Relaxed structures from a DFT study of Ti on Si's site at the intrinsic stacking fault on (111) in SiC (F-43m)

They can include metastable forms, forms that only their symmetry keeps from distorting, and reference structures, such as a clean host or a free molecule. Many lattices were held, and may come from another functional. Learned potentials proposed many of the starting structures, and made any amorphous part.

A periodic cell with the fault and a point defect at one site (132 C, 131 Si and 1 Ti atoms), relaxed in r2SCAN:
264
Lattice="9.2362 -5.3325 0 0 10.6651 0 0 0 27.6685" pbc="T T T"
C 7.696 -2.667 1.875
C 0.001 0 1.873
C 3.079 0 1.874
C 6.157 0 1.873
C 1.539 2.666 1.874
C 4.618 2.666 1.874
C 7.697 2.666 1.875
C -0.001 5.332 1.875
C 3.079 5.331 1.873
C 6.158 5.332 1.875
C 1.539 7.998 1.875
C 4.618 7.998 1.875
Si 6.157 -3.555 2.502
Si 1.54 -0.889 2.5
Si 4.618 -0.889 2.5
Si 7.695 -0.888 2.499
Si 0 1.777 2.5
Si 3.079 1.777 2.501
Si 6.158 1.777 2.5
Si 1.539 4.443 2.5
Si 4.618 4.444 2.5
Si 7.699 4.444 2.499
Si 0 7.11 2.502
Si 3.079 7.108 2.499
C 6.157 -3.556 4.389
C 1.54 -0.89 4.386
C 4.618 -0.89 4.386
C 7.693 -0.887 4.384
C 0 1.778 4.386
C 3.079 1.777 4.387
C 6.158 1.778 4.386
C 1.538 4.443 4.386
C 4.619 4.443 4.386
C 7.701 4.446 4.384
C 0 7.11 4.389
C 3.079 7.105 4.384
Si 7.698 -4.443 5.015
Si 6.156 -1.778 5.015
Si 9.231 -1.775 5.007
Si 1.539 0.888 5.012
Si 4.619 0.888 5.012
Si 7.696 0.889 5.015
Si 3.079 3.556 5.012
Si 6.162 3.558 5.007
Si 1.539 6.219 5.015
Si 4.618 6.219 5.015
Si 0.001 8.888 5.015
Si 3.079 8.881 5.007
C 7.699 -4.442 6.903
C 6.155 -1.777 6.903
C 9.226 -1.772 6.887
C 1.539 0.888 6.9
C 4.619 0.888 6.9
C 7.695 0.89 6.903
C 3.079 3.555 6.9
C 6.168 3.561 6.887
C 1.539 6.218 6.903
C 4.619 6.218 6.903
C 0.003 8.888 6.903
C 3.079 8.876 6.887
Si 7.694 -2.665 7.53
Si 0.001 0 7.531
Si 3.079 -0.014 7.512
Si 6.157 0 7.531
Si 9.233 0.001 7.53
Si 1.527 2.673 7.512
Si 4.63 2.673 7.512
Si 7.7 2.668 7.53
Si 3.079 5.331 7.531
Si 6.161 5.334 7.529
Si 1.54 7.995 7.53
Si 4.618 7.995 7.53
C 7.682 -2.663 9.419
C 3.079 -0.107 9.378
C 0 0 9.419
C 6.157 0 9.419
C 9.226 0.011 9.418
C 1.446 2.72 9.378
C 4.711 2.72 9.379
C 7.711 2.669 9.419
C 3.079 5.332 9.419
C 6.167 5.344 9.418
C 1.535 7.984 9.419
C 4.623 7.984 9.419
Si 6.157 -3.555 10.047
Si 9.216 -3.554 10.045
Si 4.627 -0.907 10.045
Si 7.696 -0.888 10.046
Ti 3.079 1.777 10.047
Si 6.178 1.779 10.045
Si 7.698 4.444 10.046
Si 1.528 4.46 10.045
Si 4.63 4.461 10.045
Si 0 7.11 10.047
Si 3.079 7.109 10.046
Si 1.531 9.757 10.045
C 6.157 -3.555 11.934
C 9.234 -3.555 11.935
C 4.62 -0.89 11.935
C 7.698 -0.889 11.934
C 6.16 1.777 11.935
C 1.539 4.446 11.935
C 4.619 4.445 11.935
C 7.697 4.444 11.934
C 0 7.11 11.934
C 3.079 7.111 11.934
C 1.538 9.775 11.935
C 3.078 1.777 12.05
Si 3.079 -1.777 12.568
Si 6.159 -1.779 12.568
Si 1.529 0.883 12.585
Si 4.628 0.883 12.585
Si 7.699 0.888 12.568
Si 0 3.555 12.568
Si 3.079 3.567 12.585
Si 6.158 3.555 12.568
Si 9.235 3.553 12.568
Si 1.539 6.223 12.568
Si 4.619 6.223 12.568
Si 7.695 6.221 12.568
C 3.079 -1.776 14.459
C 6.159 -1.778 14.459
C 1.53 0.883 14.474
C 4.627 0.884 14.474
C 7.699 0.888 14.459
C 0.001 3.554 14.459
C 3.079 3.565 14.473
C 6.157 3.554 14.459
C 9.235 3.554 14.459
C 1.539 6.223 14.459
C 4.619 6.223 14.459
C 7.695 6.221 14.459
Si 6.158 -3.555 15.09
Si 9.232 -3.555 15.095
Si 4.62 -0.892 15.095
Si 7.698 -0.889 15.09
Si 3.079 1.777 15.088
Si 6.162 1.777 15.095
Si 1.538 4.447 15.095
Si 4.62 4.447 15.095
Si 7.696 4.443 15.09
Si 0.001 7.11 15.09
Si 3.079 7.111 15.09
Si 1.537 9.773 15.095
C 6.158 -3.555 16.981
C 9.235 -3.554 16.985
C 4.618 -0.891 16.985
C 7.697 -0.889 16.981
C 3.079 1.777 16.98
C 6.159 1.779 16.985
C 1.538 4.444 16.984
C 4.62 4.444 16.984
C 7.697 4.444 16.981
C 0 7.11 16.981
C 3.079 7.109 16.981
C 1.54 9.774 16.985
Si 7.696 -4.444 17.608
Si 6.158 -1.778 17.608
Si 1.54 0.889 17.607
Si 4.618 0.889 17.607
Si 7.698 0.889 17.608
Si -0.001 3.556 17.609
Si 3.079 3.555 17.607
Si 6.159 3.556 17.609
Si 1.539 6.222 17.608
Si 4.619 6.222 17.608
Si 0 8.887 17.608
Si 3.079 8.886 17.609
C 7.697 -4.444 19.493
C 3.079 -1.778 19.493
C 6.158 -1.778 19.493
C 1.54 0.889 19.492
C 4.618 0.889 19.492
C 7.697 0.888 19.493
C 0 3.555 19.493
C 3.079 3.555 19.492
C 6.158 3.555 19.493
C 1.539 6.221 19.493
C 4.618 6.221 19.493
C 0 8.887 19.493
Si 4.618 -2.667 20.12
Si 7.697 -2.667 20.12
Si 0 0 20.12
Si 3.079 0 20.119
Si 6.158 0 20.119
Si 1.54 2.666 20.119
Si 4.618 2.666 20.119
Si 7.697 2.666 20.12
Si 0 5.332 20.12
Si 3.079 5.332 20.119
Si 6.157 5.332 20.12
Si 1.539 7.999 20.12
C 4.618 -2.667 22.006
C 7.697 -2.667 22.006
C 0 0 22.006
C 3.079 0 22.005
C 6.158 0 22.005
C 1.54 2.666 22.005
C 4.618 2.666 22.005
C 7.697 2.666 22.006
C 0 5.332 22.006
C 3.079 5.332 22.005
C 6.158 5.332 22.006
C 1.539 7.998 22.006
Si 6.158 -3.555 22.632
Si 1.54 -0.889 22.632
Si 4.618 -0.889 22.632
Si 7.697 -0.889 22.632
Si 0 1.777 22.632
Si 3.079 1.777 22.631
Si 6.158 1.777 22.632
Si 1.54 4.443 22.632
Si 4.618 4.444 22.632
Si 7.697 4.444 22.632
Si 0 7.11 22.632
Si 3.079 7.11 22.632
C 6.158 -3.555 24.518
C 1.54 -0.889 24.517
C 4.618 -0.889 24.517
C 7.697 -0.889 24.517
C 0 1.777 24.517
C 3.079 1.777 24.517
C 6.158 1.777 24.517
C 1.54 4.443 24.517
C 4.618 4.443 24.517
C 7.697 4.444 24.518
C 0 7.11 24.518
C 3.079 7.11 24.518
Si 7.697 -4.444 25.144
Si 3.079 -1.778 25.144
Si 6.158 -1.778 25.144
Si 1.54 0.889 25.144
Si 4.618 0.889 25.144
Si 7.697 0.888 25.144
Si 0 3.555 25.144
Si 3.079 3.555 25.144
Si 6.158 3.555 25.144
Si 1.54 6.221 25.144
Si 4.618 6.221 25.144
Si 0 8.887 25.144
C 7.697 -4.444 27.031
C 3.079 -1.778 27.031
C 6.158 -1.778 27.03
C 1.54 0.888 27.03
C 4.618 0.889 27.03
C 7.697 0.888 27.03
C 0 3.555 27.031
C 3.079 3.554 27.03
C 6.158 3.555 27.031
C 1.539 6.221 27.03
C 4.618 6.221 27.03
C 0 8.887 27.031
Si 4.618 -2.667 27.657
Si 7.697 -2.667 27.657
Si 0.001 0 27.656
Si 3.079 0 27.657
Si 6.157 0 27.656
Si 1.54 2.666 27.657
Si 4.618 2.666 27.657
Si 7.697 2.666 27.657
Si 0 5.332 27.657
Si 3.079 5.332 27.656
Si 6.158 5.332 27.657
Si 1.54 7.998 27.657

A periodic cell with the fault and a point defect at one site (132 C, 131 Si and 1 Ti atoms), relaxed in r2SCAN:
264
Lattice="9.2362 -5.3325 0 0 10.6651 0 0 0 27.6685" pbc="T T T"
C 3.079 -0.107 1.837
C 1.447 2.719 1.837
C 4.711 2.72 1.837
C 7.682 -2.663 1.877
C 0 0 1.877
C 6.157 0 1.877
C 9.226 0.011 1.877
C 7.712 2.669 1.877
C 3.079 5.332 1.877
C 6.167 5.344 1.877
C 1.535 7.984 1.877
C 4.623 7.984 1.877
Si 6.158 -3.555 2.506
Si 9.216 -3.554 2.504
Si 4.627 -0.907 2.504
Si 7.696 -0.888 2.505
Ti 3.079 1.777 2.507
Si 6.178 1.779 2.504
Si 7.698 4.444 2.505
Si 1.528 4.46 2.504
Si 4.63 4.46 2.504
Si 0 7.11 2.506
Si 3.079 7.108 2.505
Si 1.531 9.758 2.504
C 6.158 -3.555 4.394
C 9.234 -3.556 4.394
C 4.62 -0.89 4.394
C 7.697 -0.889 4.393
C 6.16 1.777 4.394
C 1.539 4.446 4.394
C 4.619 4.446 4.394
C 7.696 4.444 4.393
C 0 7.11 4.394
C 3.079 7.11 4.393
C 1.538 9.775 4.394
C 3.079 1.778 4.511
Si 3.079 -1.777 5.022
Si 6.159 -1.779 5.023
Si 1.529 0.883 5.041
Si 4.628 0.883 5.041
Si 7.699 0.888 5.023
Si 0 3.555 5.022
Si 3.079 3.567 5.041
Si 6.157 3.555 5.022
Si 9.234 3.554 5.023
Si 1.539 6.224 5.023
Si 4.618 6.224 5.023
Si 7.695 6.22 5.023
C 3.078 -1.777 6.909
C 6.159 -1.778 6.91
C 1.53 0.883 6.925
C 4.627 0.884 6.925
C 7.698 0.888 6.91
C 0.001 3.555 6.909
C 3.079 3.566 6.925
C 6.157 3.555 6.909
C 9.234 3.555 6.91
C 1.54 6.223 6.91
C 4.617 6.223 6.91
C 7.696 6.22 6.91
Si 4.618 -2.665 7.537
Si 7.698 -2.667 7.537
Si 3.079 -0.001 7.541
Si 6.163 -0.003 7.544
Si 1.539 2.667 7.541
Si 4.619 2.667 7.541
Si 7.696 2.665 7.537
Si 0.001 5.332 7.537
Si 3.079 5.339 7.545
Si 6.156 5.333 7.537
Si 9.23 5.33 7.545
Si 1.538 8 7.537
C 4.618 -2.665 9.423
C 7.697 -2.667 9.423
C 3.079 0 9.426
C 6.16 -0.002 9.428
C 1.539 2.666 9.426
C 4.618 2.667 9.426
C 7.696 2.666 9.423
C 0.001 5.332 9.423
C 3.079 5.336 9.429
C 6.156 5.333 9.423
C 9.233 5.331 9.429
C 1.539 8 9.423
Si 6.157 -3.555 10.049
Si 0 7.11 10.049
Si 1.538 -0.889 10.051
Si 4.619 -0.889 10.051
Si 7.699 -0.89 10.052
Si 0 1.777 10.051
Si 3.079 1.777 10.051
Si 6.158 1.777 10.051
Si 1.54 4.444 10.051
Si 4.618 4.445 10.051
Si 7.694 4.443 10.052
Si 3.078 7.113 10.052
C 6.157 -3.555 11.935
C 1.539 -0.889 11.936
C 4.618 -0.889 11.936
C 7.698 -0.89 11.937
C 0 1.777 11.936
C 3.079 1.777 11.936
C 6.158 1.777 11.936
C 1.539 4.444 11.936
C 4.618 4.444 11.936
C 7.695 4.443 11.937
C 0 7.11 11.935
C 3.078 7.111 11.937
Si 7.696 -4.444 12.567
Si 3.079 -1.777 12.568
Si 6.158 -1.778 12.567
Si 1.539 0.889 12.567
Si 4.618 0.889 12.567
Si 7.697 0.888 12.567
Si 0 3.555 12.568
Si 3.079 3.555 12.567
Si 6.157 3.555 12.568
Si 1.539 6.222 12.567
Si 4.618 6.222 12.567
Si -0.001 8.887 12.567
C 7.697 -4.444 14.457
C 3.079 -1.777 14.457
C 6.158 -1.778 14.457
C 1.539 0.888 14.457
C 4.618 0.888 14.457
C 7.697 0.888 14.457
C 0 3.555 14.457
C 3.079 3.555 14.457
C 6.157 3.555 14.457
C 1.539 6.221 14.457
C 4.618 6.221 14.457
C 0 8.887 14.457
Si 6.157 -3.555 15.087
Si 1.539 -0.889 15.087
Si 4.618 -0.889 15.087
Si 7.697 -0.889 15.087
Si 0 1.777 15.087
Si 3.079 1.777 15.086
Si 6.158 1.777 15.087
Si 1.539 4.444 15.087
Si 4.618 4.444 15.087
Si 7.697 4.444 15.087
Si 0 7.11 15.087
Si 3.079 7.11 15.087
C 6.158 -3.556 16.977
C 1.54 -0.889 16.977
C 4.619 -0.889 16.977
C 7.697 -0.889 16.977
C 0 1.777 16.977
C 3.079 1.777 16.976
C 6.158 1.777 16.977
C 1.54 4.443 16.977
C 4.619 4.443 16.977
C 7.697 4.443 16.977
C 0 7.109 16.977
C 3.079 7.109 16.977
Si 7.697 -4.444 17.602
Si 3.079 -1.778 17.602
Si 6.158 -1.778 17.602
Si 1.54 0.888 17.602
Si 4.618 0.888 17.602
Si 7.697 0.888 17.602
Si 0 3.554 17.602
Si 3.079 3.554 17.602
Si 6.158 3.554 17.602
Si 1.54 6.221 17.602
Si 4.619 6.221 17.602
Si 0 8.887 17.602
C 7.698 -4.445 19.487
C 3.079 -1.779 19.487
C 6.158 -1.779 19.487
C 1.54 0.888 19.486
C 4.619 0.888 19.487
C 7.698 0.888 19.487
C 0.001 3.554 19.487
C 3.079 3.554 19.487
C 6.159 3.554 19.487
C 1.54 6.22 19.487
C 4.619 6.22 19.487
C 0.001 8.887 19.487
Si 4.619 -2.667 20.115
Si 7.697 -2.667 20.114
Si 0.001 -0.001 20.113
Si 3.079 -0.001 20.114
Si 6.158 -0.001 20.113
Si 1.54 2.665 20.114
Si 4.619 2.665 20.114
Si 7.698 2.665 20.115
Si 0.001 5.332 20.114
Si 3.08 5.331 20.113
Si 6.158 5.332 20.115
Si 1.54 7.998 20.114
C 4.619 -2.667 22.001
C 7.697 -2.667 22.001
C 0.002 0 21.998
C 3.079 -0.001 22
C 6.157 0 21.998
C 1.54 2.665 22
C 4.619 2.666 22
C 7.698 2.666 22.001
C 0 5.332 22.001
C 3.079 5.331 21.998
C 6.159 5.332 22.001
C 1.54 7.997 22.001
Si 6.158 -3.556 22.628
Si 1.54 -0.89 22.626
Si 4.619 -0.889 22.626
Si 7.696 -0.888 22.625
Si 0 1.777 22.626
Si 3.079 1.777 22.627
Si 6.158 1.777 22.626
Si 1.54 4.443 22.626
Si 4.619 4.443 22.626
Si 7.699 4.444 22.625
Si 0.001 7.109 22.628
Si 3.079 7.107 22.625
C 6.158 -3.556 24.515
C 1.541 -0.89 24.511
C 4.618 -0.89 24.511
C 7.693 -0.887 24.51
C 0 1.778 24.511
C 3.079 1.777 24.513
C 6.158 1.778 24.511
C 1.539 4.443 24.511
C 4.619 4.443 24.511
C 7.701 4.445 24.51
C 0.001 7.11 24.515
C 3.079 7.105 24.51
Si 7.698 -4.443 25.141
Si 6.157 -1.778 25.141
Si 9.232 -1.775 25.133
Si 1.539 0.888 25.138
Si 4.619 0.888 25.138
Si 7.696 0.889 25.141
Si 3.079 3.555 25.138
Si 6.163 3.557 25.133
Si 1.54 6.219 25.141
Si 4.619 6.219 25.141
Si 0.002 8.888 25.141
Si 3.079 8.882 25.133
C 7.699 -4.442 27.029
C 6.155 -1.777 27.029
C 9.226 -1.772 27.013
C 1.539 0.888 27.026
C 4.619 0.888 27.026
C 7.695 0.89 27.029
C 3.079 3.555 27.026
C 6.168 3.56 27.014
C 1.539 6.218 27.029
C 4.619 6.218 27.029
C 0.003 8.888 27.029
C 3.079 8.876 27.013
Si 3.079 -0.014 27.639
Si 1.527 2.673 27.639
Si 4.63 2.673 27.639
Si 7.694 -2.664 27.656
Si 0.001 0 27.657
Si 6.157 0 27.657
Si 9.233 0.001 27.656
Si 7.7 2.668 27.656
Si 3.079 5.331 27.657
Si 6.161 5.334 27.656
Si 1.54 7.995 27.656
Si 4.618 7.995 27.656

A periodic cell with the fault and a point defect at one site (132 C, 131 Si and 1 Ti atoms), relaxed in r2SCAN:
264
Lattice="9.2362 -5.3325 0 0 10.6651 0 0 0 27.6685" pbc="T T T"
C 4.619 -2.666 1.88
C 7.697 -2.664 1.881
C 3.081 -0.001 1.881
C 6.158 0 1.881
C 1.54 2.669 1.881
C 4.618 2.666 1.88
C 7.696 2.665 1.881
C 0 5.333 1.88
C 3.079 5.333 1.881
C 6.156 5.332 1.881
C 1.541 7.998 1.881
C 0.001 0 1.998
Si 6.158 -3.555 2.508
Si 1.55 -0.894 2.528
Si 4.621 -0.89 2.509
Si 7.697 -0.886 2.51
Si 0 1.79 2.528
Si 3.079 1.778 2.508
Si 6.156 1.777 2.509
Si 1.54 4.446 2.51
Si 4.617 4.443 2.509
Si 7.687 4.438 2.528
Si 0 7.111 2.508
Si 3.081 7.109 2.509
C 6.159 -3.555 4.395
C 1.549 -0.894 4.412
C 4.62 -0.89 4.396
C 7.698 -0.887 4.397
C 0 1.789 4.412
C 3.078 1.777 4.395
C 6.156 1.777 4.396
C 1.539 4.446 4.397
C 4.617 4.442 4.396
C 7.688 4.438 4.412
C 0 7.111 4.395
C 3.081 7.109 4.397
Si 7.697 -4.443 5.027
Si 3.085 -1.781 5.031
Si 6.159 -1.778 5.023
Si 1.54 0.889 5.027
Si 4.617 0.888 5.023
Si 7.696 0.89 5.023
Si 0 3.562 5.031
Si 3.078 3.555 5.023
Si 6.152 3.552 5.031
Si 1.54 6.223 5.023
Si 4.619 6.22 5.023
Si 0 8.887 5.027
C 7.697 -4.443 6.912
C 3.082 -1.78 6.915
C 6.159 -1.778 6.91
C 1.54 0.889 6.913
C 4.618 0.888 6.91
C 7.697 0.89 6.91
C 0.001 3.559 6.915
C 3.078 3.555 6.91
C 6.154 3.553 6.915
C 1.54 6.222 6.91
C 4.619 6.221 6.91
C 0 8.887 6.913
Si 4.621 -2.667 7.539
Si 7.698 -2.665 7.538
Si 0 0 7.538
Si 3.08 -0.001 7.538
Si 6.158 0 7.536
Si 1.539 2.667 7.538
Si 4.616 2.665 7.539
Si 7.696 2.666 7.538
Si 0 5.335 7.539
Si 3.079 5.333 7.536
Si 6.157 5.332 7.538
Si 1.54 7.999 7.538
C 4.62 -2.667 9.424
C 7.697 -2.666 9.424
C 0 0 9.423
C 3.079 0 9.424
C 6.158 0 9.422
C 1.54 2.666 9.423
C 4.617 2.666 9.424
C 7.697 2.666 9.423
C 0 5.334 9.424
C 3.079 5.333 9.422
C 6.158 5.333 9.424
C 1.54 7.998 9.424
Si 6.158 -3.555 10.05
Si 1.54 -0.889 10.049
Si 4.619 -0.889 10.049
Si 7.697 -0.888 10.049
Si 0.001 1.778 10.049
Si 3.079 1.777 10.05
Si 6.157 1.777 10.049
Si 1.54 4.444 10.049
Si 4.618 4.444 10.049
Si 7.697 4.444 10.049
Si 3.079 7.11 10.049
Si 0 7.111 10.05
C 6.158 -3.555 11.935
C 1.54 -0.889 11.934
C 4.619 -0.889 11.934
C 7.697 -0.889 11.934
C 0 1.777 11.934
C 3.079 1.777 11.935
C 6.158 1.777 11.934
C 1.54 4.444 11.934
C 4.618 4.444 11.934
C 7.697 4.444 11.934
C 0 7.11 11.935
C 3.079 7.11 11.934
Si 7.697 -4.444 12.565
Si 3.079 -1.778 12.565
Si 6.158 -1.777 12.565
Si 1.54 0.889 12.565
Si 4.619 0.889 12.565
Si 7.697 0.889 12.565
Si 0.001 3.555 12.565
Si 3.079 3.555 12.565
Si 6.158 3.555 12.565
Si 1.54 6.221 12.565
Si 4.619 6.221 12.565
Si 0 8.887 12.565
C 7.697 -4.444 14.455
C 3.079 -1.778 14.455
C 6.158 -1.777 14.455
C 1.54 0.889 14.455
C 4.619 0.889 14.455
C 7.697 0.889 14.455
C 0 3.555 14.455
C 3.079 3.555 14.455
C 6.158 3.555 14.455
C 1.54 6.221 14.455
C 4.618 6.222 14.455
C 0 8.888 14.455
Si 6.158 -3.555 15.085
Si 1.54 -0.889 15.085
Si 4.618 -0.889 15.085
Si 7.697 -0.889 15.085
Si 0.001 1.777 15.085
Si 3.079 1.778 15.085
Si 6.158 1.778 15.085
Si 1.54 4.444 15.085
Si 4.618 4.444 15.085
Si 7.697 4.444 15.085
Si 0 7.11 15.085
Si 3.079 7.11 15.085
C 6.158 -3.555 16.975
C 1.54 -0.889 16.974
C 4.619 -0.888 16.975
C 7.697 -0.889 16.975
C 0.001 1.777 16.974
C 3.08 1.778 16.975
C 6.158 1.778 16.975
C 1.54 4.444 16.975
C 4.619 4.444 16.974
C 7.698 4.444 16.974
C 0.001 7.11 16.975
C 3.079 7.11 16.975
Si 7.697 -4.444 17.6
Si 3.079 -1.777 17.599
Si 6.158 -1.777 17.6
Si 1.54 0.889 17.6
Si 4.619 0.889 17.6
Si 7.697 0.889 17.6
Si 0.001 3.555 17.6
Si 3.08 3.555 17.6
Si 6.158 3.555 17.6
Si 1.54 6.221 17.6
Si 4.619 6.221 17.6
Si 0.001 8.888 17.6
C 7.698 -4.444 19.485
C 3.079 -1.777 19.483
C 6.158 -1.777 19.485
C 1.54 0.889 19.485
C 4.619 0.889 19.485
C 7.698 0.888 19.485
C 0.001 3.554 19.484
C 3.08 3.556 19.485
C 6.159 3.556 19.484
C 1.54 6.221 19.485
C 4.618 6.222 19.485
C 0.001 8.888 19.485
Si 4.617 -2.665 20.111
Si 7.697 -2.666 20.111
Si 0.001 0 20.112
Si 3.08 0 20.111
Si 6.158 0 20.114
Si 1.54 2.667 20.112
Si 4.621 2.668 20.111
Si 7.698 2.666 20.112
Si 0.001 5.331 20.111
Si 3.08 5.333 20.114
Si 6.158 5.333 20.111
Si 1.54 7.999 20.111
C 4.615 -2.664 21.995
C 7.697 -2.666 21.997
C 0.001 0 21.998
C 3.08 0.001 21.997
C 6.158 0 22.001
C 1.541 2.666 21.997
C 4.623 2.669 21.995
C 7.698 2.666 21.997
C 0.001 5.328 21.995
C 3.08 5.333 22.001
C 6.158 5.334 21.997
C 1.54 7.998 21.997
Si 6.153 -3.552 22.619
Si 1.541 -0.889 22.623
Si 4.618 -0.888 22.626
Si 7.698 -0.89 22.626
Si 0.001 1.778 22.623
Si 3.085 1.781 22.619
Si 6.16 1.778 22.626
Si 1.54 4.442 22.626
Si 4.62 4.445 22.626
Si 7.697 4.444 22.624
Si 0.001 7.105 22.619
Si 3.078 7.111 22.626
C 6.148 -3.549 24.499
C 1.541 -0.889 24.511
C 4.617 -0.887 24.514
C 7.697 -0.891 24.514
C 0.001 1.778 24.511
C 3.089 1.783 24.499
C 6.161 1.778 24.514
C 1.541 4.441 24.514
C 4.621 4.446 24.514
C 7.697 4.444 24.511
C 0.001 7.099 24.499
C 3.077 7.111 24.514
Si 7.686 -4.437 25.125
Si 3.079 -1.777 25.142
Si 6.155 -1.776 25.141
Si 1.552 0.896 25.124
Si 4.622 0.891 25.141
Si 7.698 0.885 25.141
Si 0.001 3.554 25.143
Si 3.083 3.557 25.141
Si 6.159 3.555 25.142
Si 1.54 6.218 25.141
Si 4.616 6.223 25.141
Si 0.001 8.874 25.124
C 7.605 -4.39 26.991
C 3.079 -1.777 27.031
C 6.148 -1.766 27.031
C 1.632 0.942 26.991
C 4.633 0.892 27.031
C 7.693 0.875 27.031
C 0.001 3.555 27.031
C 3.089 3.567 27.031
C 6.158 3.555 27.031
C 1.545 6.208 27.031
C 4.604 6.224 27.031
C 0.001 8.782 26.991
Si 4.618 -2.666 27.659
Si 7.686 -2.649 27.659
Ti 0.001 0.001 27.662
Si 3.099 0.002 27.659
Si 6.158 0 27.66
Si 7.689 2.649 27.659
Si 1.551 2.683 27.659
Si 4.62 2.667 27.659
Si 0.001 5.332 27.659
Si 3.079 5.333 27.661
Si 6.138 5.334 27.659
Si 1.549 7.981 27.659
